Relaxed structures: P63/mmc Ti(0001) on P21/c La2SiO5(100)

15 cells of Ti(0001) on 2 of La2SiO5(100), with [2-750] along [01-1]; the film is strained by −1.5% and −4.3% in the plane and +1.8% along its normal. The learned potential PET-MAD placed the film on the substrate, for up to three pairs of terminations. DFT then relaxed up to 6 Å on each side of the interface, with the rest of the substrate held and the rest of the film rigid, and the same atoms of each slab alone.

The interface (La48O120Si24Ti75), relaxed in r2SCAN+rVV10:
267
Lattice="7.0117 7.5015 0 -7.0117 7.5015 0 0 0 50.4" pbc="T T F"
O -1.631 4.184 7.226
La -3.935 4.416 7.245
La 3.077 4.416 7.245
La -0.429 6.833 7.243
O -5.136 7.061 7.224
O 1.875 7.061 7.224
O -1.63 11.686 7.226
La -0.429 14.335 7.243
O -0.318 1.685 7.276
O -0.318 9.187 7.276
O -3.824 9.559 7.266
O 3.188 9.559 7.266
Si -0.51 3.172 7.86
O 0.812 4.177 7.893
O -2.695 7.069 7.893
O 4.316 7.069 7.893
Si -4.016 8.075 7.856
Si 2.995 8.075 7.856
Si -0.51 10.673 7.86
O 0.812 11.678 7.893
O -0.756 2.931 9.504
O -3.881 4.634 9.496
O 3.131 4.634 9.496
O -0.374 6.611 9.495
O -4.261 8.322 9.499
O 2.751 8.322 9.499
O -0.756 10.433 9.504
O -0.374 14.112 9.495
La 0.793 4.695 10.379
La -2.714 6.557 10.378
La 4.298 6.557 10.378
La 0.793 12.196 10.379
La 0.518 1.007 10.622
La 0.518 8.509 10.622
La -2.987 10.243 10.626
La 4.025 10.243 10.626
O 1.755 2.817 11.509
O -1.751 8.428 11.507
O 5.261 8.428 11.507
O 1.755 10.319 11.509
O -1.486 4.762 11.576
O -4.991 6.491 11.576
O 2.02 6.491 11.576
O -1.486 12.263 11.576
O -2.892 3.22 13.089
Si -1.679 4.335 13.14
Si -5.185 6.917 13.14
Si 1.827 6.917 13.14
O -6.398 8.032 13.089
O 0.614 8.032 13.089
O -2.892 10.722 13.089
Si -1.679 11.837 13.14
O -0.413 3.47 13.718
O -3.919 7.782 13.718
O 3.093 7.782 13.718
O -0.413 10.972 13.718
La 1.922 2.596 13.935
La -1.583 8.656 13.935
La 5.428 8.656 13.935
La 1.922 10.098 13.935
O -1.917 5.607 14.095
O 1.589 5.646 14.095
O 5.095 5.607 14.095
O 1.589 13.147 14.095
O 0.286 1.856 15.725
O -3.22 9.396 15.725
O 0.286 9.357 15.725
O 3.791 9.396 15.725
La -0.048 4.905 15.885
La -3.554 6.347 15.885
La 3.458 6.347 15.885
La -0.048 12.407 15.885
O 2.288 4.032 16.103
O -1.218 7.221 16.103
O 5.793 7.221 16.103
O 2.288 11.533 16.103
Si 0.047 0.585 16.681
O -2.246 4.281 16.732
O -5.751 6.971 16.732
O 1.26 6.971 16.732
Si 0.047 8.086 16.681
Si -3.459 10.668 16.681
Si 3.553 10.668 16.681
O -2.246 11.783 16.732
O -0.149 0.994 18.257
O 0.116 4.699 18.313
O -3.39 6.553 18.313
O 3.622 6.553 18.313
O -0.149 8.495 18.257
O -3.655 10.259 18.257
O 3.356 10.259 18.257
O 0.116 12.201 18.313
La -2.149 4.686 19.206
La -5.655 6.566 19.206
La 1.357 6.566 19.206
La -2.149 12.187 19.206
La 1.062 2.816 19.408
La -2.444 8.437 19.408
La 4.567 8.437 19.408
La 1.062 10.317 19.408
O -1.203 2.802 20.301
O -4.709 8.45 20.301
O 2.303 8.45 20.301
O -1.203 10.304 20.301
O 2.568 4.744 20.357
O -0.938 6.508 20.357
O 6.074 6.508 20.357
O 2.568 12.246 20.357
O 1.158 3.22 21.882
Si 2.371 4.335 21.934
Si -1.135 6.917 21.934
Si 5.877 6.917 21.934
O -2.348 8.032 21.882
O 4.664 8.032 21.882
O 1.158 10.722 21.882
Si 2.371 11.837 21.934
O 0.131 0.281 22.512
O 0.131 7.782 22.512
O -3.375 10.972 22.512
O 3.637 10.972 22.512
La -1.04 2.596 22.729
La -4.545 8.656 22.729
La 2.466 8.656 22.729
La -1.04 10.098 22.729
O -4.879 5.607 22.889
O -1.373 5.646 22.889
O 2.132 5.607 22.889
O -1.373 13.147 22.889
O 0.83 1.895 24.519
O -2.676 9.357 24.519
O 0.829 9.396 24.519
O 4.335 9.357 24.519
La -3.01 4.905 24.679
La 4.002 4.905 24.679
La 0.496 6.347 24.679
La 0.496 13.848 24.679
O -0.674 4.032 24.897
O -4.18 7.221 24.897
O 2.831 7.221 24.897
O -0.674 11.533 24.897
Si 0.591 3.166 25.474
O 1.804 4.281 25.526
O -1.702 6.971 25.526
O 5.31 6.971 25.526
Si -2.915 8.086 25.474
Si 4.097 8.086 25.474
Si 0.591 10.668 25.474
O 1.804 11.783 25.526
O 0.406 2.762 27.053
O -2.858 4.712 27.121
O 4.181 4.675 27.082
O 0.656 6.542 27.076
O 3.884 8.445 27.061
O -3.115 8.486 27.059
O 0.371 10.314 27.062
O 0.696 14.055 27.116
La 1.929 4.745 28.011
La -1.601 6.531 27.999
La 5.461 6.486 27.981
La 1.912 12.245 27.995
La -1.876 2.777 28.122
La 1.58 8.453 28.105
La -5.404 8.459 28.293
La -1.91 10.327 28.294
O -0.715 0.896 29.005
O -0.716 8.458 28.954
O 2.731 10.303 29.018
O -4.193 10.357 29.081
O -0.286 4.655 29.21
O -3.823 6.61 29.351
O 3.557 6.21 29.454
O -0.177 12.281 29.513
O 1.38 7.237 30.196
O -1.844 3.142 30.493
Si -0.676 4.273 30.76
Si 2.829 6.805 30.791
O -5.44 8.077 30.759
O -1.717 10.652 30.778
Si -4.155 7.07 30.909
Si -0.686 11.892 31.029
La -0.506 8.174 31.337
O 3.545 8.137 31.426
La 6.086 8.285 31.424
La 3.005 10.787 31.361
O -1.153 5.625 31.525
La -4.127 10.431 31.516
O 0.451 3.443 31.61
O -2.978 8.007 31.59
O -4.405 5.722 31.785
O -1.274 13.218 31.81
O 2.782 5.684 31.998
O 0.427 11.385 32.155
Ti -1.337 5.606 33.538
Ti 2.996 8.264 33.5
Ti 4.361 5.627 33.598
Ti 0.004 13.073 33.591
Ti 0.193 3.165 33.654
Ti 1.587 5.635 33.7
Ti -2.793 8.117 33.689
Ti -4.149 5.669 33.772
Ti 1.395 10.468 33.933
Ti -1.393 10.461 34.027
Ti -5.58 8.125 34.088
Ti -2.805 3.182 34.17
Ti 0.054 8.038 34.171
Ti 5.772 8.188 34.274
Ti -4.114 10.534 34.339
Ti 0.109 4.772 36.033
Ti 1.55 7.185 36.139
Ti 4.229 7.165 36.131
Ti -1.36 12.22 36.053
Ti 1.464 12.173 36.051
Ti 2.896 4.776 36.21
Ti -1.384 7.149 36.189
Ti 2.871 9.621 36.183
Ti 0.121 14.578 36.229
Ti 1.344 2.16 36.313
Ti -1.305 2.321 36.3
Ti -2.742 4.761 36.271
Ti -4.135 7.271 36.255
Ti -2.673 9.6 36.294
Ti 0.075 9.72 36.309
Ti -2.731 3.111 38.6
Ti 0.074 3.111 38.6
Ti 2.878 3.111 38.6
Ti -4.133 5.611 38.6
Ti -1.329 5.611 38.6
Ti 1.476 5.611 38.6
Ti 4.281 5.611 38.6
Ti -5.535 8.112 38.6
Ti -2.731 8.112 38.6
Ti 0.074 8.112 38.6
Ti 2.878 8.112 38.6
Ti 5.683 8.112 38.6
Ti -1.328 10.612 38.6
Ti 1.476 10.612 38.6
Ti 0.074 13.113 38.6
Ti -1.333 2.202 40.991
Ti 1.472 2.202 40.991
Ti -2.735 4.702 40.991
Ti 0.07 4.702 40.991
Ti 2.875 4.702 40.991
Ti -4.137 7.203 40.991
Ti -1.332 7.203 40.991
Ti 1.472 7.203 40.991
Ti 4.277 7.203 40.991
Ti -2.735 9.703 40.991
Ti 0.07 9.703 40.991
Ti 2.875 9.703 40.991
Ti -1.333 12.204 40.991
Ti 1.472 12.204 40.991
Ti 0.07 14.704 40.991
Ti -2.738 3.089 43.203
Ti 0.067 3.089 43.203
Ti 2.872 3.089 43.203
Ti -4.14 5.59 43.203
Ti -1.335 5.59 43.203
Ti 1.469 5.59 43.203
Ti 4.274 5.59 43.203
Ti -5.542 8.09 43.203
Ti -2.738 8.09 43.203
Ti 0.067 8.09 43.203
Ti 2.872 8.09 43.203
Ti 5.676 8.09 43.203
Ti -1.335 10.591 43.203
Ti 1.469 10.591 43.203
Ti 0.067 13.091 43.203

The strained slab of P63/mmc Ti(0001) alone (Ti75), relaxed in r2SCAN+rVV10:
75
Lattice="7.0117 7.5015 0 -7.0117 7.5015 0 0 0 22.4" pbc="T T F"
Ti -2.629 3.076 6.594
Ti 0.174 3.074 6.592
Ti -4.03 5.575 6.595
Ti -1.228 5.575 6.593
Ti 1.58 5.575 6.592
Ti 4.382 5.575 6.593
Ti -5.434 8.075 6.592
Ti -2.63 8.077 6.592
Ti 0.178 8.075 6.595
Ti 2.98 8.076 6.593
Ti 5.786 8.077 6.595
Ti -4.031 10.578 6.594
Ti -1.226 10.575 6.595
Ti 1.577 10.577 6.589
Ti 0.176 13.078 6.593
Ti -1.228 2.181 8.787
Ti 1.577 2.18 8.785
Ti -2.629 4.681 8.788
Ti 0.176 4.681 8.784
Ti 2.98 4.681 8.787
Ti -4.032 7.182 8.786
Ti -1.228 7.182 8.785
Ti 1.578 7.18 8.787
Ti 4.383 7.182 8.786
Ti -2.63 9.682 8.786
Ti 0.177 9.682 8.786
Ti 2.979 9.683 8.784
Ti -1.227 12.183 8.785
Ti 1.578 12.181 8.785
Ti 0.176 14.683 8.787
Ti -2.627 3.103 11.201
Ti 0.178 3.103 11.201
Ti -4.029 5.604 11.201
Ti -1.224 5.604 11.201
Ti 1.58 5.604 11.201
Ti 4.385 5.604 11.201
Ti -5.431 8.104 11.201
Ti -2.627 8.104 11.201
Ti 0.178 8.104 11.201
Ti 2.983 8.104 11.201
Ti 5.787 8.104 11.201
Ti -4.029 10.605 11.201
Ti -1.224 10.605 11.201
Ti 1.581 10.605 11.201
Ti 0.178 13.105 11.201
Ti -1.228 2.194 13.592
Ti 1.577 2.194 13.592
Ti -2.631 4.694 13.592
Ti 0.174 4.694 13.592
Ti 2.979 4.694 13.592
Ti -4.033 7.195 13.592
Ti -1.228 7.195 13.592
Ti 1.576 7.195 13.592
Ti 4.381 7.195 13.592
Ti -2.631 9.695 13.592
Ti 0.174 9.695 13.592
Ti 2.979 9.695 13.592
Ti -1.228 12.196 13.592
Ti 1.577 12.196 13.592
Ti 0.174 14.697 13.592
Ti -2.633 3.082 15.805
Ti 0.171 3.082 15.805
Ti -4.036 5.582 15.805
Ti -1.231 5.582 15.805
Ti 1.574 5.582 15.805
Ti 4.378 5.582 15.805
Ti -5.438 8.083 15.805
Ti -2.633 8.083 15.805
Ti 0.171 8.083 15.805
Ti 2.976 8.083 15.805
Ti 5.781 8.083 15.805
Ti -4.036 10.583 15.805
Ti -1.231 10.583 15.805
Ti 1.574 10.583 15.805
Ti 0.171 13.084 15.805
